Relaxed structures: Fm-3m NbN(100) on P63/mmc Sc2O2S(0001)

8 cells of NbN(100) on 7 of Sc2O2S(0001), with [01-1] along [1-100]; the film is strained by −0.9% and −1.9% in the plane and +0.8% along its normal. The learned potential PET-MAD placed the film on the substrate, for up to three pairs of terminations. DFT then relaxed up to 6 Å on each side of the interface, with the rest of the substrate held and the rest of the film rigid, and the same atoms of each slab alone.

The interface (48 N, 48 Nb, 42 O, 21 S and 42 Sc atoms), relaxed in r2SCAN+rVV10:
201
Lattice="0 6.1096 0 -12.3458 -3.0548 0 0 0 44.8" pbc="T T F"
O -8.821 -1.017 7.091
O -5.294 -1.017 7.091
O -10.585 2.037 7.091
O -7.058 2.038 7.091
O -3.53 2.038 7.091
O -0.003 2.037 7.091
O -1.766 5.092 7.091
Sc -10.586 -2.037 7.668
Sc -8.823 1.018 7.668
Sc -5.295 1.018 7.668
Sc -1.768 1.018 7.668
Sc -7.059 4.072 7.668
Sc -3.532 4.072 7.668
Sc -0.004 4.072 7.668
S -10.586 -0.001 9.451
S -7.059 -0.001 9.451
S -3.531 -0.001 9.451
S -0.004 -0.001 9.451
S -8.822 3.054 9.451
S -5.295 3.054 9.451
S -1.768 3.054 9.451
Sc -10.586 -2.038 11.24
Sc -8.822 1.016 11.24
Sc -5.295 1.016 11.24
Sc -1.767 1.016 11.24
Sc -7.058 4.071 11.24
Sc -3.531 4.071 11.24
Sc -0.003 4.071 11.24
O -8.823 -1.019 11.755
O -5.295 -1.019 11.755
O -10.586 2.036 11.755
O -7.059 2.036 11.755
O -3.531 2.036 11.755
O -0.004 2.036 11.755
O -1.768 5.091 11.755
O -10.582 -2.037 13.386
O -8.818 1.018 13.386
O -5.291 1.018 13.386
O -1.764 1.018 13.386
O -7.055 4.073 13.386
O -3.527 4.073 13.386
O 0 4.073 13.386
Sc -8.818 -1.018 13.909
Sc -5.291 -1.018 13.909
Sc -10.582 2.036 13.909
Sc -7.055 2.037 13.909
Sc -3.527 2.036 13.909
Sc 0 2.036 13.909
Sc -1.764 5.091 13.909
S -10.582 0 15.702
S -7.055 0 15.702
S -3.527 0 15.702
S 0 0 15.702
S -8.818 3.055 15.702
S -5.291 3.055 15.702
S -1.764 3.055 15.702
Sc -8.818 -1.018 17.495
Sc -5.291 -1.018 17.495
Sc -10.582 2.036 17.495
Sc -7.055 2.037 17.495
Sc -3.527 2.036 17.495
Sc 0 2.036 17.495
Sc -1.764 5.091 17.495
O -10.582 -2.037 18.018
O -8.818 1.018 18.018
O -5.291 1.018 18.018
O -1.764 1.018 18.018
O -7.055 4.073 18.018
O -3.527 4.073 18.018
O 0 4.073 18.018
O -8.817 -1.026 19.621
O -5.278 -1.025 19.632
O -7.054 2.028 19.624
O -10.6 2.053 19.635
O -3.509 2.042 19.665
O -0.023 2.049 19.657
O -1.76 5.081 19.679
Sc -10.582 -2.027 20.142
Sc -8.818 1.011 20.143
Sc -7.046 4.065 20.148
Sc -12.335 1.031 20.167
Sc -5.303 1.012 20.163
Sc -1.765 1.012 20.189
Sc -3.538 4.069 20.173
S -10.56 0.033 21.858
S -7.082 -0.035 21.913
S -8.782 3.031 21.91
S -5.313 3.029 21.923
S -3.582 -0.019 21.962
S -0.016 0.063 22.047
S -1.747 3.017 22.111
Sc -10.375 -2.077 23.542
Sc -5.641 0.927 23.773
Sc -2.201 1.02 23.804
Sc -6.853 3.961 23.764
Sc -9.117 0.859 23.902
Sc -3.388 4 23.89
Sc -0.017 4.055 23.878
O -5.091 -0.996 24.317
O -7.418 2.027 24.323
O -8.332 -0.994 24.378
O -4.117 2.089 24.352
O -10.692 2.22 24.377
O -1.729 5.257 24.381
O -10.967 -0.477 24.481
N -6.321 3.737 26.216
N -3.133 3.848 26.247
N -0.093 3.852 26.2
N -6.183 0.672 26.255
N -9.324 0.806 26.31
N -0.068 0.819 26.309
N -3.136 0.726 26.38
Nb -4.813 -0.9 26.477
Nb -7.907 -0.837 26.531
Nb -7.672 2.162 26.514
Nb -10.94 2.307 26.513
Nb -4.605 2.264 26.506
Nb -1.552 2.386 26.502
N -9.364 3.742 26.485
Nb -1.587 5.391 26.544
Nb -10.879 -0.716 26.556
Nb -6.331 0.759 28.485
Nb -3.141 0.774 28.534
Nb -3.259 3.697 28.502
Nb -6.173 3.763 28.477
Nb -0.108 3.907 28.5
Nb -9.35 -2.147 28.618
Nb -0.141 0.641 28.561
Nb -9.309 0.655 28.566
N -4.7 -0.749 28.713
N -10.799 2.281 28.717
N -7.85 2.321 28.735
N -1.598 2.272 28.747
N -11.014 -0.77 28.77
N -7.687 -0.819 28.779
N -4.761 2.178 28.77
N -1.752 5.269 28.761
N -9.258 0.706 30.84
N -6.344 0.699 30.829
N -3.114 0.832 30.825
N -6.142 3.772 30.806
N -3.217 3.754 30.812
N -0.137 3.913 30.773
N -9.463 -2.31 30.869
N -0.087 0.724 30.855
Nb -7.787 -0.965 30.99
Nb -10.956 -0.678 30.962
Nb -4.66 -0.724 30.98
Nb -4.741 2.138 31.007
Nb -10.865 2.191 30.976
Nb -7.803 2.343 30.972
Nb -1.535 2.371 30.996
Nb -1.739 5.377 30.989
N -10.899 -0.795 33.117
N -7.813 -0.795 33.117
N -4.726 -0.795 33.117
Nb -9.356 0.732 33.117
Nb -6.269 0.732 33.117
Nb -3.183 0.732 33.117
Nb -0.097 0.732 33.117
N -10.899 2.26 33.117
N -7.813 2.26 33.117
N -4.726 2.26 33.117
N -1.64 2.26 33.117
Nb -9.356 3.787 33.117
Nb -6.269 3.787 33.117
Nb -3.183 3.787 33.117
Nb -0.097 3.787 33.117
N -1.64 5.315 33.117
N -9.354 0.733 35.287
N -6.267 0.733 35.287
N -3.181 0.733 35.287
N -0.094 0.733 35.287
N -9.354 3.788 35.287
N -6.267 3.788 35.287
N -3.181 3.788 35.287
N -0.094 3.788 35.287
Nb -10.898 -0.795 35.489
Nb -7.812 -0.795 35.489
Nb -4.725 -0.795 35.489
Nb -10.898 2.26 35.489
Nb -7.812 2.26 35.489
Nb -4.725 2.26 35.489
Nb -1.639 2.26 35.489
Nb -1.639 5.315 35.489
Nb -9.35 0.729 37.419
Nb -6.263 0.729 37.419
Nb -3.177 0.729 37.419
Nb -0.09 0.729 37.419
Nb -9.35 3.784 37.419
Nb -6.263 3.784 37.419
Nb -3.177 3.784 37.419
Nb -0.09 3.784 37.419
N -10.891 -0.797 37.707
N -7.805 -0.797 37.707
N -4.718 -0.797 37.707
N -10.891 2.258 37.707
N -7.805 2.258 37.707
N -4.718 2.258 37.707
N -1.632 2.258 37.707
N -1.632 5.313 37.707

The strained slab of Fm-3m NbN(100) alone (48 N and 48 Nb atoms), relaxed in r2SCAN+rVV10:
96
Lattice="0 6.1096 0 -12.3458 -3.0548 0 0 0 25.6" pbc="T T F"
N -3.257 0.748 7.04
N -0.184 3.797 7.044
N -9.45 -2.331 7.057
N -9.422 0.745 7.053
N -6.357 0.708 7.068
N -0.156 0.725 7.06
N -6.34 3.805 7.052
N -3.25 3.762 7.07
Nb -10.975 -0.777 7.413
Nb -7.921 -0.807 7.398
Nb -4.773 -0.803 7.397
Nb -10.978 2.249 7.388
Nb -4.823 2.241 7.395
Nb -1.684 2.249 7.398
Nb -7.87 2.271 7.403
Nb -1.732 5.323 7.402
Nb -6.32 0.885 9.34
Nb -3.284 3.94 9.338
Nb -9.355 -2.307 9.36
Nb -9.523 0.632 9.377
Nb -3.237 0.634 9.392
Nb -0.251 0.74 9.361
Nb -6.38 3.681 9.388
Nb -0.085 3.697 9.376
N -7.813 -0.756 9.498
N -4.933 -0.778 9.508
N -7.994 2.187 9.533
N -10.973 2.287 9.482
N -4.677 2.287 9.506
N -1.789 2.297 9.497
N -1.622 5.251 9.536
N -10.982 -0.932 9.561
N -9.521 0.678 11.63
N -3.22 0.686 11.638
N -0.286 0.714 11.626
N -6.295 0.823 11.584
N -6.372 3.743 11.634
N -0.067 3.739 11.631
N -9.314 3.792 11.62
N -3.325 3.857 11.588
Nb -10.975 -0.974 11.815
Nb -4.896 -0.751 11.798
Nb -7.813 -0.706 11.792
Nb -7.932 2.161 11.803
Nb -10.961 2.342 11.794
Nb -4.714 2.285 11.798
Nb -1.768 2.347 11.788
Nb -1.684 5.179 11.804
N -10.977 -0.818 13.915
N -7.891 -0.818 13.915
N -4.804 -0.818 13.915
Nb -9.434 0.709 13.915
Nb -6.348 0.709 13.915
Nb -3.261 0.709 13.915
Nb -0.175 0.709 13.915
N -10.977 2.237 13.915
N -7.891 2.237 13.915
N -4.804 2.237 13.915
N -1.718 2.237 13.915
Nb -9.434 3.764 13.915
Nb -6.348 3.764 13.915
Nb -3.261 3.764 13.915
Nb -0.175 3.764 13.915
N -1.718 5.292 13.915
N -9.432 0.71 16.085
N -6.345 0.71 16.085
N -3.259 0.71 16.085
N -0.172 0.71 16.085
N -9.432 3.765 16.085
N -6.345 3.765 16.085
N -3.259 3.765 16.085
N -0.172 3.765 16.085
Nb -10.976 -0.818 16.288
Nb -7.89 -0.818 16.288
Nb -4.803 -0.818 16.288
Nb -10.976 2.237 16.288
Nb -7.89 2.237 16.288
Nb -4.803 2.237 16.288
Nb -1.717 2.237 16.288
Nb -1.717 5.292 16.288
Nb -9.428 0.706 18.217
Nb -6.341 0.706 18.217
Nb -3.255 0.706 18.217
Nb -0.168 0.706 18.217
Nb -9.428 3.761 18.217
Nb -6.341 3.761 18.217
Nb -3.255 3.761 18.217
Nb -0.168 3.761 18.217
N -10.969 -0.82 18.505
N -7.883 -0.82 18.505
N -4.796 -0.82 18.505
N -10.969 2.235 18.505
N -7.883 2.235 18.505
N -4.796 2.235 18.505
N -1.71 2.235 18.505
N -1.71 5.29 18.505
